Relaxed structures: Fm-3m Au(111) on Pmmn Cu3Ge(100)

13 cells of Au(111) on 4 of Cu3Ge(100), with [4-1-3] along [010]; the film is strained by −0.4% and −0.4% in the plane and +0.6% along its normal. The learned potential PET-MAD placed the film on the substrate, for up to three pairs of terminations. DFT then relaxed up to 6 Å on each side of the interface, with the rest of the substrate held and the rest of the film rigid, and the same atoms of each slab alone.

The interface (Au65Cu72Ge24), relaxed in r2SCAN+rVV10:
161
Lattice="0 10.4363 0 -9.0388 -5.2182 0 0 0 35.84" pbc="T T F"
Ge -5.293 -2.605 6.715
Ge -5.293 2.613 6.715
Ge -0.773 2.613 6.715
Ge -0.773 7.831 6.715
Cu -5.272 0.004 6.848
Cu -0.752 0.004 6.848
Cu -5.272 5.222 6.848
Cu -0.752 5.222 6.848
Cu -7.527 -3.892 6.861
Cu -7.529 -1.321 6.862
Cu -3.01 -1.321 6.862
Cu -7.527 1.326 6.861
Cu -3.007 1.326 6.861
Cu -7.529 3.897 6.862
Cu -3.01 3.897 6.862
Cu -3.007 6.544 6.861
Cu -8.327 -2.607 8.926
Cu -6.021 -1.327 8.914
Ge -8.24 0.003 8.882
Ge -3.721 0.003 8.882
Cu -6.022 1.332 8.915
Cu -1.502 1.333 8.915
Cu -8.327 2.611 8.926
Cu -3.807 2.611 8.926
Cu -6.021 3.891 8.914
Cu -1.502 3.891 8.914
Ge -8.24 5.221 8.882
Ge -3.721 5.221 8.882
Cu -6.022 6.551 8.915
Cu -1.502 6.551 8.915
Cu -3.807 7.829 8.926
Cu -1.502 9.109 8.914
Cu -7.518 -3.92 10.969
Ge -5.298 -2.609 10.998
Cu -7.519 -1.297 10.969
Cu -2.999 -1.297 10.969
Cu -5.252 0 10.966
Cu -0.733 0 10.966
Cu -7.518 1.298 10.969
Cu -2.998 1.298 10.969
Ge -5.298 2.609 10.998
Ge -0.779 2.609 10.998
Cu -7.519 3.921 10.969
Cu -2.999 3.921 10.969
Cu -5.252 5.218 10.966
Cu -0.733 5.218 10.966
Cu -2.998 6.516 10.969
Ge -0.779 7.827 10.998
Ge -8.251 -0.005 13.029
Ge -3.725 0.002 13.048
Cu -6.013 1.304 13.049
Cu -8.287 2.608 13.034
Cu -6.025 3.902 13.041
Ge -8.236 5.229 13.036
Cu -1.521 6.527 13.049
Cu -1.528 9.129 13.048
Cu -8.292 -2.61 13.072
Cu -6.047 -1.325 13.063
Cu -1.509 1.318 13.056
Cu -3.758 2.606 13.066
Cu -1.531 3.899 13.061
Ge -3.728 5.219 13.053
Cu -6.023 6.532 13.068
Cu -3.773 7.832 13.063
Cu -7.476 -3.89 15.146
Cu -7.514 -1.302 15.138
Cu -2.979 -1.291 15.133
Cu -5.259 -0.033 15.124
Cu -0.713 0.036 15.096
Cu -7.516 1.271 15.066
Cu -7.487 3.908 15.068
Cu -5.261 5.202 15.135
Cu -0.793 5.216 15.107
Cu -3.015 6.529 15.137
Ge -0.788 7.836 15.103
Ge -5.282 -2.615 15.2
Cu -2.973 1.296 15.151
Ge -5.278 2.583 15.155
Ge -0.786 2.628 15.192
Cu -3.007 3.895 15.161
Ge -8.359 0.01 17.133
Cu -8.281 2.595 17.076
Ge -8.166 5.174 17.116
Cu -1.441 9.216 17.148
Cu -8.281 -2.624 17.23
Ge -3.747 0.003 17.201
Cu -6.091 1.218 17.155
Cu -6.024 3.802 17.207
Ge -3.756 5.222 17.208
Cu -1.527 6.619 17.196
Cu -6.102 -1.359 17.27
Cu -1.454 1.359 17.259
Cu -3.786 2.524 17.278
Cu -1.564 3.982 17.279
Cu -5.976 6.453 17.294
Cu -3.72 7.922 17.272
Au -6.899 -2.904 19.508
Au -4.726 -1.01 19.487
Au -7.442 -0.098 19.499
Au -0.063 0.168 19.469
Au -2.775 1.041 19.517
Au -5.479 2.033 19.494
Au -0.605 2.958 19.495
Au -3.34 3.882 19.507
Au -4.161 6.603 19.503
Au -2.004 8.458 19.51
Au -8.273 2.634 19.613
Au -6.304 4.729 19.604
Au -1.21 5.756 19.601
Au -5.263 -2.579 21.914
Au -8.041 -1.763 21.906
Au -3.177 -0.589 21.902
Au -5.929 0.239 21.885
Au -1.103 1.415 21.909
Au -3.874 2.241 21.921
Au -1.777 4.215 21.935
Au -4.569 5.05 21.93
Au -7.381 5.882 21.936
Au -2.492 7.027 21.937
Au -0.415 9.066 21.942
Au -8.716 1.021 21.974
Au -6.65 3.056 21.966
Au -8.491 -3.387 24.306
Au -6.405 -1.38 24.306
Au -1.538 -0.176 24.306
Au -4.319 0.627 24.306
Au -7.1 1.43 24.306
Au -2.233 2.634 24.306
Au -5.015 3.437 24.306
Au -7.796 4.24 24.306
Au -0.148 4.641 24.306
Au -2.929 5.444 24.306
Au -5.71 6.247 24.306
Au -0.843 7.451 24.306
Au -3.624 8.254 24.306
Au -8.952 -4.994 26.694
Au -6.866 -2.987 26.694
Au -4.78 -0.98 26.694
Au -7.562 -0.177 26.694
Au -2.695 1.027 26.694
Au -5.476 1.83 26.694
Au -8.257 2.632 26.694
Au -0.609 3.034 26.694
Au -3.39 3.837 26.694
Au -6.171 4.639 26.694
Au -1.304 5.844 26.694
Au -4.085 6.646 26.694
Au -1.999 8.653 26.694
Au -5.246 -2.583 29.14
Au -8.027 -1.78 29.14
Au -3.16 -0.576 29.14
Au -5.941 0.227 29.14
Au -8.723 1.029 29.14
Au -1.075 1.431 29.14
Au -3.856 2.233 29.14
Au -6.637 3.036 29.14
Au -1.77 4.24 29.14
Au -4.551 5.043 29.14
Au -7.332 5.846 29.14
Au -2.465 7.05 29.14
Au -0.379 9.057 29.14

The strained slab of Fm-3m Au(111) alone (Au65), relaxed in r2SCAN+rVV10:
65
Lattice="0 10.4363 0 -9.0388 -5.2182 0 0 0 23.04" pbc="T T F"
Au -8.987 -4.986 6.739
Au -6.901 -2.978 6.739
Au -4.814 -0.972 6.738
Au -7.596 -0.168 6.739
Au -2.728 1.036 6.738
Au -5.509 1.838 6.738
Au -8.291 2.641 6.739
Au -0.643 3.043 6.738
Au -3.424 3.845 6.739
Au -6.206 4.648 6.739
Au -1.338 5.852 6.739
Au -4.12 6.654 6.739
Au -2.034 8.662 6.739
Au -5.271 -2.584 9.158
Au -8.052 -1.782 9.158
Au -3.185 -0.577 9.158
Au -5.967 0.225 9.158
Au -8.748 1.028 9.158
Au -1.099 1.43 9.158
Au -3.881 2.232 9.159
Au -6.661 3.035 9.158
Au -1.795 4.239 9.158
Au -4.576 5.042 9.158
Au -7.357 5.845 9.159
Au -2.49 7.049 9.159
Au -0.404 9.056 9.158
Au -8.493 -3.382 11.525
Au -6.407 -1.375 11.525
Au -1.54 -0.171 11.525
Au -4.321 0.632 11.525
Au -7.102 1.434 11.525
Au -2.235 2.639 11.525
Au -5.016 3.441 11.525
Au -7.797 4.244 11.525
Au -0.149 4.646 11.525
Au -2.93 5.449 11.525
Au -5.712 6.251 11.525
Au -0.845 7.455 11.525
Au -3.626 8.258 11.525
Au -8.954 -4.989 13.913
Au -6.868 -2.982 13.913
Au -4.782 -0.975 13.913
Au -7.563 -0.172 13.913
Au -2.696 1.032 13.913
Au -5.478 1.834 13.913
Au -8.259 2.637 13.913
Au -0.61 3.039 13.913
Au -3.392 3.841 13.913
Au -6.173 4.644 13.913
Au -1.306 5.848 13.913
Au -4.087 6.651 13.913
Au -2.001 8.658 13.913
Au -5.248 -2.579 16.359
Au -8.029 -1.776 16.359
Au -3.162 -0.572 16.359
Au -5.943 0.231 16.359
Au -8.724 1.034 16.359
Au -1.076 1.435 16.359
Au -3.857 2.238 16.359
Au -6.638 3.041 16.359
Au -1.771 4.245 16.359
Au -4.553 5.048 16.359
Au -7.334 5.851 16.359
Au -2.467 7.055 16.359
Au -0.381 9.062 16.359
